Relaxed structures from a DFT study of these cases:
- interstitial Cl in Al4Ca (I4/mmm)
- Cl on Ca's site in Al4Ca (I4/mmm)
- off-center Cl on Al's site in Al4Ca (I4/mmm)

They can include metastable forms and reference structures, such as a clean host or a free molecule. Learned potentials proposed many of the starting structures, and made any amorphous part.

A periodic cell (Al144Ca36Cl), relaxed in r2SCAN:
181
Lattice="-12.993 0 11.2034 0 12.993 11.2034 0 12.993 -11.2034" pbc="T T T"
Ca -0.035 12.804 -10.957
Al -2.202 12.996 -8.411
Al 0.001 8.634 -6.86
Al -4.338 12.984 -6.87
Al 0 13.001 -6.924
Al 0 17.316 -6.924
Ca -2.147 10.822 -5.604
Ca -2.152 15.158 -5.631
Al -4.283 12.996 -4.326
Al -0.037 6.523 -2.754
Al -2.136 8.658 -2.791
Al -4.347 10.828 -2.803
Al -0.024 10.842 -2.818
Al -6.435 12.993 -2.8
Al -2.121 13.008 -2.807
Al -4.339 15.158 -2.797
Al -0.037 15.158 -2.817
Al -2.121 17.309 -2.807
Al -0.024 19.475 -2.818
Al -6.511 10.816 -1.275
Al -2.185 10.836 -1.282
Al -6.539 15.158 -1.264
Al -2.188 15.158 -1.259
Al -2.185 19.481 -1.282
Al -2.214 6.504 -1.248
Ca -4.342 8.674 -0.004
Ca -0.013 8.671 0.008
Ca -4.341 12.995 0.007
Ca -0.013 12.992 0.005
Ca -4.341 17.322 0.007
Ca -0.013 17.325 0.005
Ca -0.013 21.646 0.008
Ca -8.616 12.907 0.07
Ca -8.616 17.41 0.07
Ca -0.035 4.52 0.247
Al -2.213 2.165 1.237
Al -6.495 6.514 1.267
Al -2.194 6.537 1.307
Al -10.806 10.787 1.301
Al -6.48 10.805 1.274
Al -2.156 10.836 1.265
Al -10.64 15.158 1.312
Al -6.506 15.158 1.285
Al -2.149 15.158 1.298
Al -6.48 19.512 1.274
Al -2.156 19.481 1.265
Al -2.194 23.78 1.307
Al -12.954 15.158 2.725
Al -4.324 2.165 2.816
Al -6.488 4.347 2.782
Al -2.202 4.328 2.792
Al -8.66 6.515 2.779
Al -4.349 6.507 2.819
Al -10.824 8.632 2.822
Al -6.491 8.659 2.814
Al -2.165 8.697 2.821
Al -12.99 10.779 2.819
Al -8.637 10.809 2.816
Al -4.318 10.814 2.791
Al -10.783 12.977 2.812
Al -6.509 12.978 2.794
Al -2.163 12.978 2.809
Al -4.34 15.158 2.792
Al -10.783 17.34 2.812
Al -6.509 17.339 2.794
Al -2.163 17.339 2.809
Al -8.637 19.508 2.816
Al -4.318 19.503 2.791
Al -2.165 21.62 2.821
Al -6.491 21.658 2.814
Al -4.349 23.809 2.819
Al -8.591 15.158 2.91
Al -8.654 4.35 4.285
Al -4.338 4.34 4.334
Al -8.654 8.652 4.339
Al -4.325 8.672 4.341
Al 0.001 8.69 4.343
Al -4.359 12.973 4.305
Al -4.359 17.344 4.305
Al -4.325 21.645 4.341
Al -8.654 21.664 4.339
Al -8.646 12.954 4.361
Al -8.646 17.363 4.361
Ca -2.25 15.158 5.394
Ca -6.455 2.165 5.525
Ca -10.792 6.511 5.581
Ca -6.454 6.52 5.585
Ca -2.147 6.501 5.599
Ca -10.816 10.816 5.607
Ca -6.487 10.804 5.619
Ca -2.158 10.833 5.61
Ca -10.8 15.158 5.575
Ca -6.517 15.158 5.581
Ca -10.816 19.501 5.607
Ca -6.487 19.513 5.619
Ca -2.158 19.484 5.61
Ca -6.454 23.796 5.585
Al -8.547 4.388 6.806
Al -12.96 13.005 6.842
Al -12.96 17.312 6.842
Al -4.283 4.328 6.878
Al -8.634 8.641 6.886
Al -12.963 8.661 6.887
Al -4.292 8.667 6.885
Al -8.637 12.971 6.897
Al -4.326 12.981 6.851
Al -8.637 17.346 6.897
Al -4.326 17.336 6.851
Al -4.292 21.65 6.885
Al -8.634 21.676 6.886
Al -0.55 15.158 7.976
Al -8.471 2.165 8.177
Al -4.58 15.158 8.315
Al -10.641 4.347 8.385
Al -6.435 4.331 8.403
Al -8.676 6.486 8.415
Al -4.347 6.496 8.4
Al -10.805 8.657 8.414
Al -6.465 8.665 8.402
Al -2.136 8.666 8.412
Al -8.697 10.802 8.415
Al -4.363 10.829 8.408
Al -0.037 10.801 8.45
Al -10.824 12.999 8.401
Al -6.49 13.001 8.412
Al -2.192 12.965 8.38
Al -8.743 15.158 8.391
Al -10.824 17.318 8.401
Al -6.49 17.316 8.412
Al -2.192 17.352 8.38
Al -8.697 19.515 8.415
Al -4.363 19.488 8.408
Al -10.805 21.66 8.414
Al -6.465 21.652 8.402
Al -8.676 23.831 8.415
Al -10.327 2.165 9.938
Al -10.852 6.489 9.945
Al -6.511 6.508 9.929
Al -10.869 10.83 9.927
Al -6.532 10.823 9.928
Al -10.889 15.158 9.933
Al -6.621 15.158 9.946
Al -2.531 15.158 9.856
Al -10.869 19.487 9.927
Al -6.532 19.494 9.928
Al -10.852 23.828 9.945
Al -2.214 10.82 9.956
Cl -12.689 2.165 10.098
Ca -4.342 8.65 11.2
Ca -8.672 8.673 11.198
Ca -8.69 12.982 11.216
Ca -4.386 12.964 11.213
Ca -8.69 17.335 11.216
Ca -4.386 17.353 11.213
Ca -8.672 21.644 11.198
Al -10.806 6.537 12.504
Al -10.835 10.833 12.471
Al -6.495 10.81 12.47
Al -10.831 15.158 12.478
Al -6.495 15.158 12.487
Al -10.835 19.484 12.471
Al -12.99 6.545 14.023
Al -10.824 8.692 14.026
Al -12.99 10.843 14.005
Al -8.66 10.809 13.982
Al -10.845 12.995 14.005
Al -6.488 12.977 13.986
Al -12.969 15.158 14.03
Al -8.667 15.158 14
Al -10.845 17.322 14.005
Al -12.99 19.473 14.005
Al -8.654 12.974 15.489
Al -12.99 12.988 15.559
Al -12.99 17.329 15.559
Ca -10.792 10.813 16.784
Ca -10.796 15.158 16.887
Al -8.547 12.936 18.009
Al -12.963 8.663 18.091
Al -12.886 12.925 18.116
Al -12.886 17.392 18.116
Al -10.641 12.977 19.588

A periodic cell (Al144Ca35Cl), relaxed in r2SCAN:
180
Lattice="-12.993 0 11.2034 0 12.993 11.2034 0 12.993 -11.2034" pbc="T T T"
Al 0 10.83 -8.353
Al -2.162 12.993 -8.353
Al 0 15.155 -8.353
Al 0 8.666 -6.857
Al -4.327 12.993 -6.857
Al 0 17.32 -6.857
Al 0 12.993 -6.825
Ca -2.169 10.824 -5.564
Ca -2.169 15.162 -5.564
Al 0 8.647 -4.311
Al -4.346 12.993 -4.311
Al 0 12.993 -4.293
Al 0 17.339 -4.311
Al 0 6.475 -2.797
Al -2.171 8.644 -2.789
Al -4.349 10.822 -2.789
Al 0 10.816 -2.785
Al -6.518 12.993 -2.797
Al -2.177 12.993 -2.785
Al -4.349 15.164 -2.789
Al 0 15.17 -2.785
Al -2.171 17.342 -2.789
Al 0 19.511 -2.797
Al -2.166 6.466 -1.274
Al -6.527 10.827 -1.274
Al -2.175 10.818 -1.272
Al -6.527 15.159 -1.274
Al -2.175 15.168 -1.272
Al -2.166 19.52 -1.274
Cl 0 0 0
Ca -4.3 4.3 0
Ca 0 4.319 0
Ca 0 8.649 0
Ca -8.693 8.693 0
Ca -4.337 8.656 0
Ca -8.674 12.993 0
Ca -4.344 12.993 0
Ca 0 12.993 0
Ca -4.337 17.33 0
Ca 0 17.337 0
Ca 0 21.667 0
Al -2.105 2.105 1.273
Al -6.496 6.496 1.272
Al -2.166 6.466 1.274
Al -6.527 10.827 1.274
Al -2.175 10.818 1.272
Al -10.888 10.888 1.273
Al -10.888 15.098 1.273
Al -6.527 15.159 1.274
Al -2.175 15.168 1.272
Al -6.496 19.489 1.272
Al -2.166 19.52 1.274
Al -2.105 23.881 1.273
Al -4.295 2.18 2.807
Al -6.477 4.33 2.8
Al -2.18 4.295 2.807
Al -8.663 6.516 2.8
Al -4.33 6.477 2.8
Al 0 6.475 2.797
Al -2.171 8.644 2.789
Al -10.813 8.698 2.807
Al -6.516 8.663 2.8
Al -8.698 10.813 2.807
Al -4.349 10.822 2.789
Al 0 10.816 2.785
Al -6.518 12.993 2.797
Al -2.177 12.993 2.785
Al -8.698 15.173 2.807
Al -4.349 15.164 2.789
Al 0 15.17 2.785
Al -10.813 17.287 2.807
Al -6.516 17.323 2.8
Al -2.171 17.342 2.789
Al -8.663 19.47 2.8
Al -4.33 19.509 2.8
Al 0 19.511 2.797
Al -6.477 21.656 2.8
Al -2.18 21.691 2.807
Al -4.295 23.806 2.807
Al -10.83 12.993 2.85
Al -8.651 4.342 4.31
Al 0 8.647 4.311
Al -4.342 8.651 4.31
Al -8.666 12.993 4.346
Al -4.346 12.993 4.311
Al 0 12.993 4.293
Al -4.342 17.335 4.31
Al 0 17.339 4.311
Al -8.651 21.644 4.31
Al -4.332 4.332 4.353
Al -8.661 8.661 4.353
Al -8.661 17.325 4.353
Al -4.332 21.654 4.353
Ca -6.496 2.172 5.602
Ca -10.821 6.496 5.602
Ca -6.496 6.496 5.602
Ca -2.172 6.496 5.602
Ca -10.824 10.824 5.64
Ca -6.496 10.821 5.602
Ca -2.169 10.824 5.564
Ca -10.824 15.162 5.64
Ca -6.496 15.165 5.602
Ca -2.169 15.162 5.564
Ca -10.821 19.489 5.602
Ca -6.496 19.489 5.602
Ca -2.172 19.489 5.602
Ca -6.496 23.814 5.602
Al 0 12.993 6.825
Al -8.661 4.332 6.85
Al -4.342 4.342 6.893
Al -8.651 8.651 6.893
Al -4.332 8.661 6.85
Al 0 8.666 6.857
Al -8.647 12.993 6.892
Al -4.327 12.993 6.857
Al -8.651 17.335 6.893
Al -4.332 17.325 6.85
Al 0 17.32 6.857
Al -4.342 21.644 6.893
Al -8.661 21.654 6.85
Al -8.698 2.18 8.397
Al -10.813 4.295 8.397
Al -6.516 4.33 8.403
Al -8.663 6.477 8.403
Al -4.33 6.516 8.403
Al -10.822 8.644 8.414
Al -6.477 8.663 8.403
Al -2.18 8.698 8.397
Al -8.644 10.822 8.414
Al -4.295 10.813 8.397
Al 0 10.83 8.353
Al -10.816 12.993 8.418
Al -6.475 12.993 8.406
Al -2.162 12.993 8.353
Al -8.644 15.164 8.414
Al -4.295 15.173 8.397
Al 0 15.155 8.353
Al -10.822 17.342 8.414
Al -6.477 17.323 8.403
Al -2.18 17.287 8.397
Al -8.663 19.509 8.403
Al -4.33 19.47 8.403
Al -10.813 21.691 8.397
Al -6.516 21.656 8.403
Al -8.698 23.806 8.397
Al -10.888 2.105 9.93
Al -10.827 6.466 9.929
Al -6.496 6.496 9.931
Al -10.818 10.818 9.931
Al -6.466 10.827 9.929
Al -2.105 10.888 9.93
Al -2.105 15.098 9.93
Al -10.818 15.168 9.931
Al -6.466 15.159 9.929
Al -10.827 19.52 9.929
Al -6.496 19.489 9.931
Al -10.888 23.881 9.93
Ca -8.693 4.3 11.203
Ca -8.656 8.656 11.203
Ca -4.3 8.693 11.203
Ca -8.649 12.993 11.203
Ca -4.319 12.993 11.203
Ca -8.656 17.33 11.203
Al -10.827 6.466 12.478
Al -10.818 10.818 12.476
Al -6.466 10.827 12.478
Al -10.818 15.168 12.476
Al -6.466 15.159 12.478
Al -10.827 19.52 12.478
Al -10.822 8.644 13.992
Al -8.644 10.822 13.992
Al -10.816 12.993 13.989
Al -6.475 12.993 14.001
Al -8.644 15.164 13.992
Al -10.822 17.342 13.992
Al -8.647 12.993 15.515
Ca -10.824 10.824 16.767
Ca -10.824 15.162 16.767
Al -8.666 12.993 18.061
Al -10.83 12.993 19.557

A periodic cell (Al143Ca36Cl), relaxed in r2SCAN:
180
Lattice="-12.993 0 11.2034 0 12.993 11.2034 0 12.993 -11.2034" pbc="T T T"
Al -2.165 12.993 -8.457
Al -4.331 12.993 -6.91
Al 0 12.993 -6.91
Ca -2.165 10.827 -5.621
Ca -2.165 15.159 -5.621
Al -4.335 12.993 -4.351
Al -0.001 6.527 -2.799
Al -2.165 8.676 -2.805
Al -4.323 10.846 -2.804
Al -0.008 10.846 -2.804
Al -6.516 12.993 -2.824
Al -2.165 12.993 -2.815
Al -4.323 15.14 -2.804
Al -0.008 15.14 -2.804
Al -2.165 17.31 -2.805
Al -0.001 19.459 -2.799
Al -2.165 6.498 -1.267
Al -6.489 10.841 -1.275
Al -2.165 10.833 -1.27
Al -6.489 15.145 -1.275
Al -2.165 15.153 -1.27
Al -2.165 19.488 -1.267
Ca -4.364 4.35 0.018
Ca -8.655 8.673 -0.011
Ca -4.333 8.662 0.009
Ca -8.656 12.993 -0.008
Ca -4.319 12.993 0.007
Ca -0.012 12.993 0.007
Ca -8.655 17.313 -0.011
Ca -4.333 17.324 0.009
Ca -4.364 21.636 0.018
Ca -12.885 12.993 0.204
Al -2.165 2.263 1.279
Al -6.515 6.494 1.268
Al -2.165 6.486 1.281
Al -10.801 10.817 1.286
Al -6.478 10.846 1.275
Al -2.165 10.833 1.279
Al -6.478 15.14 1.275
Al -10.801 15.168 1.286
Al -2.165 15.153 1.279
Al -6.515 19.492 1.268
Al -2.165 19.5 1.281
Al -2.165 23.723 1.279
Al -4.34 2.197 2.805
Al -6.512 4.337 2.811
Al -8.662 6.496 2.814
Al -4.345 6.482 2.785
Al -10.811 8.656 2.811
Al -6.507 8.667 2.779
Al -2.165 8.659 2.791
Al -12.984 10.796 2.805
Al -8.635 10.834 2.81
Al -4.32 10.865 2.825
Al -0.011 10.865 2.825
Al -10.78 12.993 2.818
Al -6.439 12.993 2.833
Al -2.165 12.993 2.823
Al -4.32 15.121 2.825
Al -0.011 15.121 2.825
Al -12.984 15.19 2.805
Al -8.635 15.152 2.81
Al -10.811 17.33 2.811
Al -6.507 17.319 2.779
Al -2.165 17.327 2.791
Al -8.662 19.489 2.814
Al -4.345 19.504 2.785
Al -6.512 21.649 2.811
Al -4.34 23.789 2.805
Al -2.165 4.352 2.856
Al -2.165 21.634 2.856
Al -8.678 4.321 4.335
Al -4.356 4.338 4.345
Al -4.349 8.645 4.292
Al -12.968 8.655 4.345
Al -8.646 8.672 4.335
Al -8.623 12.993 4.344
Al -12.968 17.331 4.345
Al -8.646 17.314 4.335
Al -4.349 17.341 4.292
Al -4.356 21.648 4.345
Al -8.678 21.665 4.335
Al -4.294 12.993 4.437
Al -0.037 12.993 4.437
Ca -6.517 2.153 5.608
Ca -10.801 6.518 5.599
Ca -6.523 6.475 5.599
Ca -2.165 6.459 5.563
Ca -2.165 10.725 5.6
Ca -10.807 10.84 5.608
Ca -6.46 10.844 5.603
Ca -10.807 15.146 5.608
Ca -6.46 15.142 5.603
Ca -2.165 15.261 5.6
Ca -10.801 19.468 5.599
Ca -6.523 19.511 5.599
Ca -2.165 19.527 5.563
Ca -6.517 23.833 5.608
Al -4.362 8.588 6.826
Al -4.362 17.398 6.826
Al -8.686 4.319 6.883
Al -4.344 4.313 6.884
Al -12.98 8.68 6.884
Al -8.638 8.674 6.883
Al -12.989 12.993 6.852
Al -8.592 12.993 6.898
Al -12.98 17.306 6.884
Al -8.638 17.312 6.883
Al -8.686 21.667 6.883
Al -4.344 21.673 6.884
Al -3.942 12.993 7.017
Al -0.389 12.993 7.017
Al -2.165 8.523 8.277
Al -2.165 17.463 8.277
Al -8.671 2.16 8.418
Al -10.845 4.322 8.411
Al -6.512 4.323 8.407
Al -8.662 6.496 8.396
Al -4.33 6.466 8.404
Al -10.812 8.67 8.407
Al -6.479 8.671 8.411
Al -4.341 10.725 8.357
Al -8.653 10.833 8.418
Al -10.808 12.993 8.379
Al -6.348 12.993 8.358
Al -8.653 15.153 8.418
Al -4.341 15.261 8.357
Al -10.812 17.316 8.407
Al -6.479 17.315 8.411
Al -8.662 19.489 8.396
Al -4.33 19.52 8.404
Al -10.845 21.663 8.411
Al -6.512 21.663 8.407
Al -8.671 23.826 8.418
Al -10.84 2.142 9.931
Al -10.819 6.496 9.927
Al -6.505 6.497 9.927
Al -2.165 10.565 9.894
Al -10.835 10.841 9.928
Al -6.484 10.851 9.931
Cl -2.165 12.993 9.9
Al -10.835 15.145 9.928
Al -6.484 15.135 9.931
Al -2.165 15.42 9.894
Al -10.819 19.49 9.927
Al -6.505 19.489 9.927
Al -10.84 23.844 9.931
Ca -12.96 4.35 11.222
Ca -12.991 8.662 11.212
Ca -8.669 8.673 11.193
Ca -8.667 12.993 11.196
Ca -12.991 17.324 11.212
Ca -8.669 17.313 11.193
Ca -12.96 21.636 11.222
Ca -4.439 12.993 11.407
Al -10.809 6.494 12.471
Al -10.846 10.846 12.479
Al -6.523 10.817 12.49
Al -10.846 15.14 12.479
Al -6.523 15.168 12.49
Al -10.809 19.492 12.471
Al -12.979 6.482 13.989
Al -10.817 8.667 13.983
Al -8.689 10.834 14.013
Al -10.885 12.993 14.036
Al -6.544 12.993 14.022
Al -8.689 15.152 14.013
Al -10.817 17.319 13.983
Al -12.979 19.504 13.989
Al -12.975 8.645 15.495
Al -8.701 12.993 15.548
Al -12.975 17.341 15.495
Ca -10.864 10.844 16.806
Ca -10.864 15.142 16.806
Al -12.962 8.588 18.029
Al -12.962 17.398 18.029
Al -8.732 12.993 18.102
Al -12.983 10.725 19.56
Al -10.976 12.993 19.561
Al -12.983 15.261 19.56

A periodic cell (Al143Ca36Cl), relaxed in r2SCAN:
180
Lattice="-12.993 0 11.2034 0 12.993 11.2034 0 12.993 -11.2034" pbc="T T T"
Al -0.005 10.815 -8.391
Al -2.165 12.767 -8.239
Al -0.005 8.658 -6.875
Al -4.38 12.944 -6.816
Ca -2.165 15.158 -5.596
Ca -2.165 10.818 -5.54
Al -0.001 8.642 -4.326
Al -4.352 12.972 -4.289
Al -0.005 6.467 -2.825
Al -2.165 8.588 -2.79
Al -4.348 10.798 -2.788
Al -6.526 12.976 -2.788
Al -2.165 12.972 -2.797
Al -4.352 15.158 -2.797
Al -2.165 17.345 -2.797
Al -2.165 6.358 -1.304
Al -6.515 10.809 -1.271
Al -2.165 10.78 -1.291
Al -6.544 15.158 -1.291
Al -2.165 15.158 -1.296
Al -2.165 19.537 -1.291
Ca -4.33 8.649 -0.014
Ca -0.001 8.649 -0.014
Ca -8.675 12.994 -0.014
Ca -4.337 12.987 -0.019
Ca -4.337 17.33 -0.019
Ca -0.001 21.668 -0.014
Ca -0.044 0.044 0.058
Ca -4.287 4.287 0.058
Ca -0.044 4.287 0.058
Al -2.165 6.514 1.247
Al -10.81 15.158 1.247
Al -2.165 15.158 1.246
Al -2.165 23.803 1.247
Al -6.484 6.484 1.275
Al -10.839 10.839 1.275
Al -6.506 10.818 1.269
Al -2.165 10.82 1.251
Al -6.504 15.158 1.251
Al -6.506 19.499 1.269
Al -2.165 19.497 1.251
Al -2.165 2.165 2.039
Al -6.509 4.326 2.812
Al -8.655 6.493 2.8
Al -4.326 6.509 2.812
Al -0.005 6.509 2.812
Al -10.831 8.668 2.8
Al -6.493 8.655 2.8
Al -2.165 8.668 2.793
Al -8.668 10.831 2.8
Al -4.327 10.815 2.774
Al -0.004 10.815 2.774
Al -10.815 12.998 2.812
Al -6.509 12.997 2.774
Al -2.165 12.991 2.767
Al -8.656 15.158 2.793
Al -4.333 15.158 2.767
Al -10.815 17.319 2.812
Al -6.509 17.32 2.774
Al -2.165 17.326 2.767
Al -8.668 19.486 2.8
Al -4.327 19.502 2.774
Al -0.004 19.502 2.774
Al -2.165 21.649 2.793
Al -6.493 21.661 2.8
Al -4.326 23.808 2.812
Al -4.557 2.165 2.964
Al -2.165 4.557 2.964
Al -12.767 15.158 2.964
Al -8.666 4.326 4.329
Al -8.662 8.662 4.327
Al -4.326 8.666 4.329
Al -0.005 8.666 4.329
Al -8.658 12.998 4.329
Al -4.338 12.986 4.284
Al -8.658 17.319 4.329
Al -4.338 17.331 4.284
Al -8.662 21.655 4.327
Al -4.326 21.651 4.329
Al -4.38 4.38 4.387
Al -12.944 12.944 4.387
Al -12.944 17.373 4.387
Ca -10.824 6.5 5.564
Ca -6.517 6.517 5.632
Ca -10.806 10.806 5.632
Ca -6.5 10.824 5.564
Ca -2.165 10.842 5.59
Ca -6.482 15.158 5.59
Ca -2.165 15.158 5.568
Ca -10.806 19.51 5.632
Ca -6.5 19.493 5.564
Ca -2.165 19.475 5.59
Ca -6.517 23.799 5.632
Ca -6.506 2.165 5.663
Ca -2.165 6.506 5.663
Ca -10.818 15.158 5.663
Al -4.32 13.004 6.826
Al -0.011 13.004 6.826
Al -4.32 17.313 6.826
Al -0.011 17.313 6.826
Al -8.682 4.33 6.877
Al -4.352 4.352 6.915
Al -8.662 8.662 6.879
Al -4.33 8.682 6.877
Al -0.001 8.682 6.877
Al -12.972 12.972 6.915
Al -8.642 12.994 6.877
Al -12.972 17.345 6.915
Al -8.642 17.323 6.877
Al -4.33 21.635 6.877
Al -8.662 21.655 6.879
Al -2.165 13.107 8.342
Al -4.217 15.158 8.342
Al -0.114 15.158 8.342
Al -2.165 17.21 8.342
Al -8.736 2.165 8.414
Al -10.857 4.326 8.379
Al -6.526 4.348 8.416
Al -8.683 6.496 8.409
Al -4.348 6.526 8.416
Al -10.828 8.641 8.409
Al -6.496 8.683 8.409
Al -2.165 8.736 8.414
Al -12.976 10.798 8.416
Al -8.641 10.828 8.409
Al -4.326 10.857 8.379
Al -0.005 10.857 8.379
Al -10.798 12.976 8.416
Al -6.467 12.998 8.379
Al -12.972 15.158 8.407
Al -8.588 15.158 8.414
Al -10.798 17.341 8.416
Al -6.467 17.319 8.379
Al -12.976 19.519 8.416
Al -8.641 19.489 8.409
Al -4.326 19.46 8.379
Al -6.496 21.634 8.409
Al -10.828 21.676 8.409
Al -8.683 23.821 8.409
Al -10.966 2.165 9.9
Al -10.852 6.472 9.932
Al -6.515 6.515 9.932
Al -10.809 10.809 9.932
Al -6.472 10.852 9.932
Al -2.165 10.966 9.9
Al -10.78 15.158 9.912
Al -6.358 15.158 9.9
Al -10.809 19.508 9.932
Al -6.472 19.465 9.932
Al -10.852 23.845 9.932
Cl -2.165 15.158 11.014
Ca -8.675 4.33 11.19
Ca -8.662 8.662 11.194
Ca -4.33 8.675 11.19
Ca -12.987 12.987 11.185
Ca -8.649 12.994 11.19
Ca -12.987 17.33 11.185
Ca -8.649 17.323 11.19
Ca -8.662 21.655 11.194
Ca -4.287 13.036 11.262
Al -10.839 6.484 12.478
Al -10.818 10.818 12.472
Al -6.484 10.839 12.478
Al -10.82 15.158 12.454
Al -6.514 15.158 12.45
Al -10.818 19.499 12.472
Al -10.831 8.655 14.003
Al -8.655 10.831 14.003
Al -10.815 12.997 13.978
Al -6.509 12.998 14.016
Al -12.991 15.158 13.97
Al -8.668 15.158 13.997
Al -10.815 17.32 13.978
Al -12.986 12.986 15.487
Al -8.666 12.998 15.532
Al -12.986 17.331 15.487
Ca -10.824 10.824 16.767
Ca -10.842 15.158 16.794
Al -8.682 12.994 18.081
Al -10.857 12.998 19.582
